Relaxed structures: F-43m ZnS(110) on R-3m Sb2Te3(0001)

4 cells of ZnS(110) on 5 of Sb2Te3(0001), with [1-10] along [10-10]; the film is strained by −0.3% and −2.4% in the plane and +0.9% along its normal. The learned potential PET-MAD placed the film on the substrate, for up to three pairs of terminations. DFT then relaxed up to 6 Å on each side of the interface, with the rest of the substrate held and the rest of the film rigid, and the same atoms of each slab alone.

The interface (40 S, 30 Sb, 45 Te and 40 Zn atoms), relaxed in r2SCAN+rVV10:
155
Lattice="0 7.4168 0 -10.7052 -3.7084 0 0 0 64" pbc="T T F"
Te -8.559 0 7.749
Te -4.277 0 7.749
Te -10.701 3.709 7.749
Te -6.418 3.709 7.749
Te -2.136 3.709 7.749
Sb -8.56 -2.469 9.44
Sb -10.701 1.239 9.44
Sb -6.419 1.239 9.44
Sb -2.137 1.239 9.44
Sb -4.278 4.948 9.44
Te -10.703 -1.234 11.412
Te -6.421 -1.234 11.412
Te -8.562 2.474 11.412
Te -4.28 2.474 11.412
Te -2.139 6.183 11.412
Sb -8.564 0 13.38
Sb -4.282 0 13.38
Sb 0 0 13.38
Sb -6.423 3.708 13.38
Sb -2.141 3.708 13.38
Te -8.564 -2.472 15.081
Te -6.423 1.236 15.081
Te -2.141 1.236 15.081
Te -4.282 4.944 15.081
Te 0 4.944 15.081
Te -6.423 -1.236 18.11
Te -8.564 2.472 18.11
Te -4.282 2.472 18.11
Te 0 2.472 18.11
Te -2.141 6.181 18.11
Sb -8.564 0 19.811
Sb -4.282 0 19.811
Sb 0 0 19.811
Sb -6.423 3.708 19.811
Sb -2.141 3.708 19.811
Te -8.564 -2.472 21.785
Te -6.423 1.236 21.785
Te -2.141 1.236 21.785
Te -4.282 4.944 21.785
Te 0 4.944 21.785
Sb -6.423 -1.236 23.759
Sb -8.564 2.472 23.759
Sb -4.282 2.472 23.759
Sb 0 2.472 23.759
Sb -2.141 6.181 23.759
Te -8.564 0 25.46
Te -4.282 0 25.46
Te 0 0 25.46
Te -6.423 3.708 25.46
Te -2.141 3.708 25.46
Te -8.564 -2.472 28.489
Te -6.423 1.236 28.489
Te -2.141 1.236 28.489
Te -4.282 4.944 28.489
Te 0 4.944 28.489
Sb -6.423 -1.236 30.19
Sb -8.564 2.472 30.19
Sb -4.282 2.472 30.19
Sb 0 2.472 30.19
Sb -2.141 6.181 30.19
Te -6.434 3.7 32.123
Te -2.133 3.704 32.136
Te -8.557 0.007 32.185
Te -4.29 0.009 32.196
Te -0.01 0.004 32.16
Sb -8.58 -2.483 34.12
Sb -4.29 4.913 34.092
Sb -0.005 4.913 34.132
Sb -6.42 1.217 34.174
Sb -2.147 1.236 34.157
Te -10.653 -1.236 35.849
Te -6.388 -1.245 35.77
Te -8.632 2.468 35.85
Te -2.204 6.18 35.763
Te -4.257 2.47 35.886
S -6.893 0.586 38.768
S -1.538 0.592 38.764
S -6.89 4.291 38.766
S -1.545 4.289 38.764
Zn -8.064 2.44 39.207
Zn -2.704 2.438 39.226
Zn -8.013 -1.269 39.29
Zn -2.663 6.152 39.284
Zn -5.7 0.586 40.731
Zn -0.346 0.588 40.73
Zn -5.698 4.284 40.733
Zn -0.348 4.284 40.728
S -9.669 -1.272 40.824
S -4.322 -1.273 40.816
S -9.679 2.436 40.8
S -4.32 2.434 40.813
Zn -8.348 -1.28 42.739
S -6.98 0.577 42.693
S -1.625 0.574 42.693
Zn -8.36 2.429 42.723
Zn -3 2.43 42.731
S -6.978 4.28 42.692
S -1.625 4.282 42.69
Zn -3.001 6.136 42.733
S -9.669 -1.287 44.621
S -4.316 -1.287 44.621
Zn -5.685 0.567 44.621
Zn -0.333 0.567 44.621
S -9.669 2.421 44.621
S -4.316 2.421 44.621
Zn -5.685 4.276 44.621
Zn -0.333 4.276 44.621
Zn -8.362 -1.287 46.537
S -6.993 0.567 46.536
S -1.64 0.567 46.536
Zn -8.362 2.421 46.537
Zn -3.009 2.421 46.537
S -6.993 4.276 46.536
S -1.64 4.276 46.536
Zn -3.009 6.13 46.537
S -9.669 -1.287 48.452
S -4.316 -1.287 48.452
Zn -5.685 0.567 48.453
Zn -0.333 0.567 48.453
S -9.669 2.421 48.452
S -4.316 2.421 48.452
Zn -5.685 4.276 48.453
Zn -0.333 4.276 48.453
Zn -8.362 -1.287 50.368
S -6.993 0.567 50.368
S -1.64 0.567 50.368
Zn -8.362 2.421 50.368
Zn -3.009 2.421 50.368
S -6.993 4.276 50.368
S -1.64 4.276 50.368
Zn -3.009 6.13 50.368
S -9.65 -1.281 52.305
S -4.297 -1.281 52.305
Zn -5.674 0.574 52.252
Zn -0.322 0.574 52.252
S -9.65 2.428 52.305
S -4.297 2.428 52.305
Zn -5.674 4.282 52.252
Zn -0.322 4.282 52.252
S -6.998 0.578 54.166
S -1.645 0.578 54.166
S -6.998 4.286 54.166
S -1.645 4.286 54.166
Zn -8.375 -1.277 54.286
Zn -8.375 2.432 54.286
Zn -3.022 2.432 54.286
Zn -3.022 6.14 54.286
Zn -10.661 -3.129 55.664
Zn -10.661 0.58 55.664
Zn -5.308 0.58 55.664
Zn -5.308 4.288 55.664
S -9.571 -1.275 56.251
S -4.218 -1.275 56.251
S -9.571 2.433 56.251
S -4.218 2.433 56.251

The strained slab of F-43m ZnS(110) alone (40 S and 40 Zn atoms), relaxed in r2SCAN+rVV10:
80
Lattice="0 7.4168 0 -10.7052 -3.7084 0 0 0 30.72" pbc="T T F"
S -6.893 0.58 6.603
S -1.539 0.58 6.602
S -6.893 4.288 6.602
S -1.538 4.288 6.603
Zn -7.981 -1.273 7.19
Zn -7.981 2.435 7.189
Zn -2.627 2.435 7.189
Zn -2.627 6.143 7.189
Zn -5.696 0.578 8.569
Zn -0.343 0.577 8.569
Zn -5.696 4.287 8.568
Zn -0.345 4.285 8.569
S -9.67 -1.277 8.691
S -4.318 -1.276 8.69
S -9.671 2.431 8.691
S -4.319 2.433 8.69
Zn -8.346 -1.28 10.603
S -6.971 0.575 10.553
S -1.618 0.574 10.553
Zn -8.347 2.429 10.602
Zn -2.995 2.427 10.603
S -6.971 4.282 10.552
S -1.619 4.282 10.553
Zn -2.994 6.138 10.602
S -9.669 -1.287 12.488
S -4.316 -1.287 12.488
Zn -5.685 0.567 12.489
Zn -0.333 0.567 12.489
S -9.669 2.421 12.488
S -4.316 2.421 12.488
Zn -5.685 4.276 12.489
Zn -0.333 4.276 12.489
Zn -8.362 -1.287 14.404
S -6.993 0.567 14.404
S -1.64 0.567 14.404
Zn -8.362 2.421 14.404
Zn -3.009 2.421 14.404
S -6.993 4.276 14.404
S -1.64 4.276 14.404
Zn -3.009 6.13 14.404
S -9.669 -1.287 16.319
S -4.316 -1.287 16.319
Zn -5.685 0.567 16.32
Zn -0.333 0.567 16.32
S -9.669 2.421 16.319
S -4.316 2.421 16.319
Zn -5.685 4.276 16.32
Zn -0.333 4.276 16.32
Zn -8.362 -1.287 18.235
S -6.993 0.567 18.235
S -1.64 0.567 18.235
Zn -8.362 2.421 18.235
Zn -3.009 2.421 18.235
S -6.993 4.276 18.235
S -1.64 4.276 18.235
Zn -3.009 6.13 18.235
Zn -5.674 0.574 20.119
Zn -0.322 0.574 20.119
Zn -5.674 4.282 20.119
Zn -0.322 4.282 20.119
S -9.65 -1.281 20.172
S -4.297 -1.281 20.172
S -9.65 2.428 20.172
S -4.297 2.428 20.172
S -6.998 0.578 22.033
S -1.645 0.578 22.033
S -6.998 4.286 22.033
S -1.645 4.286 22.033
Zn -8.375 -1.277 22.154
Zn -8.375 2.432 22.154
Zn -3.022 2.432 22.154
Zn -3.022 6.14 22.154
Zn -10.661 -3.129 23.532
Zn -10.661 0.58 23.532
Zn -5.308 0.58 23.532
Zn -5.308 4.288 23.532
S -9.571 -1.275 24.118
S -4.218 -1.275 24.118
S -9.571 2.433 24.118
S -4.218 2.433 24.118
